Relaxed point defects in TiW2B4 (P42/mmc)

Each is one defect in a periodic cell, named by the atoms that it adds and removes. Nearby atoms may have rearranged, and its site needn't be the most stable one. Unless it was free, the lattice is the bulk crystal's, which may come from another functional.

One interstitial H atom (B32HTi8W16), relaxed in r2SCAN with the lattice free:
57
Lattice="6.245 0 0 3.1225 3.1225 -13.7511 0 0 27.5022" pbc="T T T"
B 1.563 1.557 -6.023
B 4.684 1.557 -6.023
B 3.124 1.54 -5.11
B 6.246 1.551 -5.086
W 6.246 1.554 -2.563
W 3.124 1.514 -2.539
B 4.691 1.563 -0.865
B 7.802 1.563 -0.865
Ti 0.001 0.001 0.009
Ti 3.124 0.001 0.012
B 1.561 1.561 0.881
B 4.686 1.561 0.881
B 1.561 0.001 1.818
B 4.686 0.001 1.818
W 3.124 1.562 2.566
W 6.246 1.563 2.567
W 1.562 0.001 4.298
W 4.685 0.001 4.298
B 3.124 1.563 5.046
B 6.246 1.561 5.046
B 1.564 1.563 5.983
B 4.683 1.563 5.983
Ti 0.001 0.001 6.859
Ti 3.124 0.001 6.852
B 4.686 1.568 7.728
B 7.807 1.568 7.728
B 6.246 1.584 8.641
B 3.124 1.573 8.665
W 1.611 0.001 9.403
W 4.636 0.001 9.403
H 0.001 0.001 10.307
W 3.124 1.571 11.188
W 6.246 1.611 11.212
B 1.584 0.001 11.974
B 4.663 0.001 11.974
B 1.568 1.562 12.887
B 4.679 1.562 12.887
Ti 0.001 0.001 13.756
Ti 3.124 0.001 13.763
B 4.684 1.564 14.632
B 7.808 1.564 14.632
B 1.561 0.001 15.569
B 4.686 0.001 15.569
W 3.124 1.562 16.318
W 6.246 1.562 16.317
W 1.563 0.001 18.048
W 4.684 0.001 18.048
B 3.124 1.563 18.797
B 6.246 1.561 18.797
B 4.686 1.561 19.734
B 7.806 1.561 19.734
Ti 0.001 0.001 20.606
Ti 3.124 0.001 20.603
W 1.554 0.001 23.178
W 4.693 0.001 23.178
B 1.551 0.001 25.701
B 4.696 0.001 25.701
